Relaxed crystal structures

CrPd3 (Pm-3m), relaxed in r2SCAN:
{"group": "Pm-3m", "cell": {"a": 3.892}, "sites": [["Cr", "1a", 0, 0, 0], ["Pd", "3c", 0, 0.5, 0.5]]}
